Relaxed crystal structures

Ba6La2Fe4O15 (Cc), relaxed in r2SCAN+U:
{"group": "Cc", "cell": {"a": 11.97, "b": 20.516, "c": 7.13, "beta": 90.36}, "sites": [["Ba", "4a", 0, 0.0022, 0], ["Ba", "4a", 0.0007, 0.3329, 0.0241], ["Ba", "4a", 0.0103, 0.1741, 0.3402], ["Ba", "4a", 0.2213, 0.2652, 0.6716], ["Ba", "4a", 0.2349, 0.4154, 0.3361], ["Ba", "4a", 0.2597, 0.0901, 0.8287], ["La", "4a", 0.2852, 0.2423, 0.1693], ["La", "4a", 0.4955, 0.0211, 0.1662], ["Fe", "4a", 0.0078, 0.1775, 0.8342], ["Fe", "4a", 0.23, 0.4145, 0.8419], ["Fe", "4a", 0.267, 0.0892, 0.3289], ["Fe", "4a", 0.5012, 0.1656, 0.9793], ["O", "4a", -0.0014, 0.4169, 0.3308], ["O", "4a", 0.0345, 0.0984, 0.7157], ["O", "4a", 0.1209, 0.2949, 0.3275], ["O", "4a", 0.122, 0.3823, 0.6625], ["O", "4a", 0.1281, 0.1997, 0.9951], ["O", "4a", 0.128, 0.4665, 0.9752], ["O", "4a", 0.1353, 0.0545, 0.2371], ["O", "4a", 0.2445, 0.1678, 0.4518], ["O", "4a", 0.2754, 0.3436, 0.991], ["O", "4a", 0.3446, 0.4631, 0.739], ["O", "4a", 0.3571, 0.0307, 0.4676], ["O", "4a", 0.3709, 0.3151, 0.4523], ["O", "4a", 0.3731, 0.1213, 0.1512], ["O", "4a", 0.3815, 0.2069, 0.8426], ["O", "4a", 0.4953, 0.2487, 0.1669]]}

KAuO (I4/mmm), relaxed in r2SCAN+U:
{"group": "I4/mmm", "cell": {"a": 9.72, "c": 5.5}, "sites": [["K", "8j", 0.1881, 0.5, 0], ["Au", "8h", 0.1532, 0.1532, 0], ["O", "8i", 0.2953, 0, 0]]}

KAgO (I4/mmm), relaxed in r2SCAN+U:
{"group": "I4/mmm", "cell": {"a": 9.838, "c": 5.446}, "sites": [["K", "8j", 0.1787, 0.5, 0], ["Ag", "8h", 0.1487, 0.1487, 0], ["O", "8i", 0.2951, 0, 0]]}

Ba6La2Fe4O15 (Cc), relaxed in r2SCAN:
{"group": "Cc", "cell": {"a": 11.953, "b": 20.47, "c": 7.122, "beta": 90.37}, "sites": [["Ba", "4a", 0, 0.0026, 0], ["Ba", "4a", 0.0012, 0.3329, 0.0229], ["Ba", "4a", 0.0099, 0.1735, 0.3412], ["Ba", "4a", 0.2205, 0.2652, 0.6726], ["Ba", "4a", 0.2354, 0.4154, 0.3369], ["Ba", "4a", 0.2595, 0.0897, 0.8288], ["La", "4a", 0.286, 0.2417, 0.17], ["La", "4a", 0.4959, 0.0217, 0.1671], ["Fe", "4a", 0.0076, 0.1776, 0.8349], ["Fe", "4a", 0.2301, 0.4143, 0.8431], ["Fe", "4a", 0.2675, 0.0889, 0.3298], ["Fe", "4a", 0.5015, 0.1658, 0.9768], ["O", "4a", -0.0011, 0.4169, 0.332], ["O", "4a", 0.0329, 0.0986, 0.7154], ["O", "4a", 0.1209, 0.2949, 0.3282], ["O", "4a", 0.1223, 0.3823, 0.6639], ["O", "4a", 0.1279, 0.1993, 0.9954], ["O", "4a", 0.1291, 0.4665, 0.9766], ["O", "4a", 0.1369, 0.0534, 0.2378], ["O", "4a", 0.2439, 0.1673, 0.4526], ["O", "4a", 0.2745, 0.3433, 0.9918], ["O", "4a", 0.3453, 0.4619, 0.7396], ["O", "4a", 0.3584, 0.0312, 0.4683], ["O", "4a", 0.3711, 0.3145, 0.4527], ["O", "4a", 0.3726, 0.1215, 0.1517], ["O", "4a", 0.3817, 0.207, 0.8433], ["O", "4a", 0.4955, 0.2489, 0.1674]]}
